Relaxed structures from a DFT study of these cases:
- W in place of one Si atom in the top plane of the Si-terminated IrSi(011) surface; axes b < a < c
- W in place of one Si atom 1.5 Å below the Si-terminated IrSi(011) surface; axes b < a < c
- W in place of one Si atom 2.7 Å below the Si-terminated IrSi(011) surface; axes b < a < c
- W in place of one Si atom 4.5 Å below the Si-terminated IrSi(011) surface; axes b < a < c

They can include metastable forms, forms that only their symmetry keeps from distorting, and reference structures, such as a clean host or a free molecule. Many lattices were held, and may come from another functional. Learned potentials proposed many of the starting structures, and made any amorphous part.

A slab (32 Ir, 31 Si and 1 W atoms), relaxed in rev-vdW-DF2 with the first 20 atoms held:
64
Lattice="9.0045 0 0 -2.1388 8.7468 0 0 0 24.1" pbc="T T F"
Si 1.628 0.965 5.5
Si 7.384 2.563 5.5
Si 5.061 5.339 5.5
Si 1.812 6.936 5.5
Ir 3.87 0.513 6.288
Ir 8.356 0.492 6.288
Ir 2.784 4.865 6.288
Ir 7.303 4.887 6.288
Ir 0.675 2.987 6.55
Ir 5.194 3.008 6.55
Ir -0.377 7.381 6.55
Ir 4.108 7.36 6.55
Si 6.166 0.937 7.338
Si 2.918 2.535 7.338
Si 0.594 5.311 7.338
Si 6.351 6.908 7.338
Si 2.835 0.018 8.418
Si 8.591 1.615 8.418
Si 6.268 4.391 8.418
Si 3.02 5.989 8.418
Ir -0.48 3.928 9.245
Ir 4.002 3.91 9.235
Ir -1.571 8.285 9.235
Ir 2.953 8.303 9.241
Ir 1.894 2.021 9.468
Ir 6.411 2.059 9.457
Ir 0.84 6.428 9.466
Ir 5.328 6.4 9.463
Si 4.148 1.592 10.24
Si 1.809 4.348 10.24
Si 5.241 8.725 10.246
Si -1.434 5.96 10.253
Si 0.762 0.673 11.348
Si 7.44 3.451 11.343
Si 4.207 5.057 11.341
Si 1.865 7.827 11.34
Ir 0.679 2.998 12.116
Ir 5.172 2.987 12.147
Ir -0.403 7.362 12.148
Ir 4.111 7.383 12.104
Ir 3.053 1.106 12.319
Ir 2.007 5.504 12.337
Ir 7.58 1.115 12.353
Ir 6.487 5.479 12.352
Si 5.301 0.665 13.149
Si 2.96 3.419 13.138
Si -0.251 5.044 13.129
Si 6.393 7.788 13.193
Si -0.322 2.433 14.273
Si 5.463 4.109 14.323
Si 3.148 6.824 14.28
Si -0.063 8.45 14.315
Ir 6.401 1.96 15
Ir 1.972 2.109 15.03
Ir 0.888 6.221 15.053
Ir 5.448 6.414 15.068
Ir 4.277 0.117 15.206
Ir 7.742 4.494 15.191
Ir 3.228 4.566 15.212
Ir 8.874 0.175 15.256
Si 4.405 8.423 15.82
Si 4.232 2.482 15.88
Si -1.304 6.837 15.886
W 0.92 3.991 16.233

A slab (32 Ir, 31 Si and 1 W atoms), relaxed in rev-vdW-DF2 with the first 20 atoms held:
64
Lattice="9.0045 0 0 -2.1388 8.7468 0 0 0 24.1" pbc="T T F"
Si 1.628 0.965 5.5
Si 7.384 2.563 5.5
Si 5.061 5.339 5.5
Si 1.812 6.936 5.5
Ir 3.87 0.513 6.288
Ir 8.356 0.492 6.288
Ir 2.784 4.865 6.288
Ir 7.303 4.887 6.288
Ir 0.675 2.987 6.55
Ir 5.194 3.008 6.55
Ir -0.377 7.381 6.55
Ir 4.108 7.36 6.55
Si 6.166 0.937 7.338
Si 2.918 2.535 7.338
Si 0.594 5.311 7.338
Si 6.351 6.908 7.338
Si 2.835 0.018 8.418
Si 8.591 1.615 8.418
Si 6.268 4.391 8.418
Si 3.02 5.989 8.418
Ir -0.474 3.925 9.224
Ir 4.007 3.897 9.208
Ir -1.575 8.29 9.265
Ir 2.938 8.306 9.265
Ir 1.885 2.023 9.424
Ir 6.396 2.053 9.44
Ir 5.309 6.419 9.44
Ir 0.844 6.429 9.47
Si 1.819 4.339 10.172
Si -1.434 5.97 10.226
Si 4.1 1.559 10.288
Si 5.229 8.744 10.288
Si 7.485 3.417 11.332
Si 4.258 5.045 11.292
Si 0.809 0.675 11.393
Si 1.923 7.804 11.392
Ir 0.722 3.013 12.017
Ir 5.265 2.938 12.077
Ir 4.161 7.325 12.164
Ir -0.368 7.382 12.161
Ir 2.026 5.459 12.287
Ir 6.513 5.487 12.285
Ir 7.622 1.082 12.382
Ir 3.135 1.078 12.462
Si 3.193 3.448 13.029
Si -0.34 5.065 13.139
Si 5.398 0.607 13.27
Si 6.427 7.765 13.272
Si 3.249 6.42 14.287
Si 5.667 3.655 14.353
Si 0.006 8.1 14.44
W 1.025 3.243 14.486
Ir 0.954 5.869 15.024
Ir 5.563 5.98 15.047
Ir 3.344 4.089 15.268
Ir 2.266 8.488 15.254
Ir 6.543 1.592 15.408
Ir 7.839 4.046 15.366
Ir 6.82 8.427 15.552
Ir 2.036 1.452 15.706
Si 4.481 7.945 15.823
Si 4.342 2.057 15.985
Si -1.199 6.339 15.976
Si -0.26 1.989 16.351

A slab (32 Ir, 31 Si and 1 W atoms), relaxed in rev-vdW-DF2 with the first 20 atoms held:
64
Lattice="9.0045 0 0 -2.1388 8.7468 0 0 0 24.1" pbc="T T F"
Si 1.628 0.965 5.5
Si 7.384 2.563 5.5
Si 5.061 5.339 5.5
Si 1.812 6.936 5.5
Ir 3.87 0.513 6.288
Ir 8.356 0.492 6.288
Ir 2.784 4.865 6.288
Ir 7.303 4.887 6.288
Ir 0.675 2.987 6.55
Ir 5.194 3.008 6.55
Ir -0.377 7.381 6.55
Ir 4.108 7.36 6.55
Si 6.166 0.937 7.338
Si 2.918 2.535 7.338
Si 0.594 5.311 7.338
Si 6.351 6.908 7.338
Si 2.835 0.018 8.418
Si 8.591 1.615 8.418
Si 6.268 4.391 8.418
Si 3.02 5.989 8.418
Ir -0.474 3.928 9.225
Ir -1.569 8.278 9.234
Ir 2.949 8.315 9.201
Ir 4.003 3.928 9.261
Ir 6.419 2.064 9.447
Ir 0.844 6.434 9.427
Ir 1.904 2.048 9.469
Ir 5.307 6.417 9.459
Si 4.165 1.586 10.223
Si 7.555 5.915 10.199
Si 1.809 4.387 10.298
Si 5.224 8.726 10.269
Si 0.777 0.716 11.325
Si 1.966 7.804 11.334
Si 7.51 3.424 11.355
Si 4.244 5.044 11.379
Ir -0.385 7.372 11.939
Ir 5.224 2.973 12.136
Ir 0.726 2.991 12.155
Ir 4.148 7.336 12.224
Ir 3.092 1.106 12.317
Ir 6.577 5.462 12.344
Ir 7.613 1.089 12.379
Ir 2.04 5.483 12.461
Si 3.06 3.398 13.241
Si 6.464 7.76 13.188
Si 5.348 0.65 13.274
Si -0.211 5.018 13.269
W 0.214 8.142 14.247
Si -0.032 2.266 14.335
Si 5.789 3.936 14.327
Si 3.368 6.635 14.417
Ir 2.331 1.825 15.114
Ir 5.71 6.25 15.118
Ir 6.733 1.765 15.165
Ir 3.54 4.378 15.341
Ir -1.947 8.723 15.274
Ir -0.979 4.286 15.393
Ir 1.14 6.159 15.36
Ir 2.427 8.709 15.439
Si 4.571 2.338 15.93
Si 1.275 3.773 15.939
Si 4.704 8.241 15.911
Si -1.103 6.598 16.077

A slab (32 Ir, 31 Si and 1 W atoms), relaxed in rev-vdW-DF2 with the first 20 atoms held:
64
Lattice="9.0045 0 0 -2.1388 8.7468 0 0 0 24.1" pbc="T T F"
Si 1.628 0.965 5.5
Si 7.384 2.563 5.5
Si 5.061 5.339 5.5
Si 1.812 6.936 5.5
Ir 3.87 0.513 6.288
Ir 8.356 0.492 6.288
Ir 2.784 4.865 6.288
Ir 7.303 4.887 6.288
Ir 0.675 2.987 6.55
Ir 5.194 3.008 6.55
Ir -0.377 7.381 6.55
Ir 4.108 7.36 6.55
Si 6.166 0.937 7.338
Si 2.918 2.535 7.338
Si 0.594 5.311 7.338
Si 6.351 6.908 7.338
Si 2.835 0.018 8.418
Si 8.591 1.615 8.418
Si 6.268 4.391 8.418
Si 3.02 5.989 8.418
Ir -0.494 3.915 9.249
Ir 4.005 3.907 9.184
Ir -1.575 8.277 9.215
Ir 2.936 8.31 9.222
Ir 1.89 2.024 9.436
Ir 6.401 2.045 9.509
Ir 0.843 6.421 9.462
Ir 5.318 6.401 9.452
Si 1.823 4.332 10.199
Si 4.119 1.587 10.284
Si -1.438 5.953 10.285
Si 5.243 8.706 10.26
Si 0.826 0.614 11.341
Si 4.284 5 11.316
Si 7.469 3.417 11.369
Si 1.963 7.834 11.352
Ir 0.758 2.953 12.071
Ir -0.309 7.334 12.153
Ir 4.178 7.302 12.18
Ir 5.164 2.979 12.285
Ir 2.037 5.465 12.274
Ir 3.133 1.079 12.442
Ir 7.627 1.087 12.352
Ir 6.592 5.428 12.415
Si -0.179 4.979 13.225
Si 6.492 7.747 13.22
Si 5.405 0.574 13.269
W 2.985 3.48 13.42
Si -0.014 2.25 14.319
Si 3.366 6.597 14.38
Si 0.176 8.261 14.37
Si 5.747 3.908 14.454
Ir 6.701 1.742 15.115
Ir 1.127 6.092 15.105
Ir 5.668 6.22 15.165
Ir 2.256 1.826 15.293
Ir -1.014 4.28 15.325
Ir -2.043 8.731 15.317
Ir 2.398 8.654 15.354
Ir 3.556 4.369 15.598
Si -1.07 6.634 15.88
Si 4.663 8.215 15.913
Si 4.559 2.228 16.012
Si 1.199 3.829 16.014

A slab (32 Ir, 31 Si and 1 W atoms), relaxed in rev-vdW-DF2 with the first 20 atoms held:
64
Lattice="9.0045 0 0 -2.1388 8.7468 0 0 0 24.1" pbc="T T F"
Si 1.628 0.965 5.5
Si 7.384 2.563 5.5
Si 5.061 5.339 5.5
Si 1.812 6.936 5.5
Ir 3.87 0.513 6.288
Ir 8.356 0.492 6.288
Ir 2.784 4.865 6.288
Ir 7.303 4.887 6.288
Ir 0.675 2.987 6.55
Ir 5.194 3.008 6.55
Ir -0.377 7.381 6.55
Ir 4.108 7.36 6.55
Si 6.166 0.937 7.338
Si 2.918 2.535 7.338
Si 0.594 5.311 7.338
Si 6.351 6.908 7.338
Si 2.835 0.018 8.418
Si 8.591 1.615 8.418
Si 6.268 4.391 8.418
Si 3.02 5.989 8.418
Ir -1.596 8.3 9.1
Ir -0.498 3.922 9.217
Ir 3.997 3.921 9.221
Ir 2.914 8.292 9.254
Ir 1.864 2.051 9.443
Ir 6.385 2.043 9.45
Ir 0.802 6.44 9.473
Ir 5.343 6.401 9.452
Si 1.841 4.379 10.328
Si -1.428 5.911 10.344
Si 5.229 8.714 10.298
Si 4.122 1.567 10.392
W 1.127 0.326 11.34
Si 7.751 3.254 11.383
Si 4.504 4.8 11.404
Si 2.171 7.595 11.419
Ir 1.006 2.748 12.262
Ir 5.531 2.732 12.325
Ir 4.407 7.13 12.256
Ir 7.984 0.84 12.438
Ir -0.021 7.101 12.448
Ir 2.322 5.222 12.501
Ir 6.829 5.264 12.509
Ir 3.384 0.876 12.611
Si 5.667 0.403 13.262
Si 3.311 3.213 13.343
Si 0.046 4.746 13.316
Si 6.687 7.539 13.394
Si 3.473 6.542 14.443
Si 0.068 2.179 14.471
Si 5.842 3.869 14.472
Si 0.245 8.238 14.567
Ir 6.78 1.688 15.052
Ir 1.187 6.068 15.139
Ir 2.353 1.807 15.226
Ir 5.778 6.164 15.226
Ir 2.503 8.616 15.336
Ir -0.924 4.221 15.39
Ir 3.632 4.305 15.422
Ir -1.961 8.68 15.458
Si 4.626 2.208 15.971
Si 1.334 3.803 16.003
Si -0.982 6.567 16.022
Si 4.741 8.173 15.971
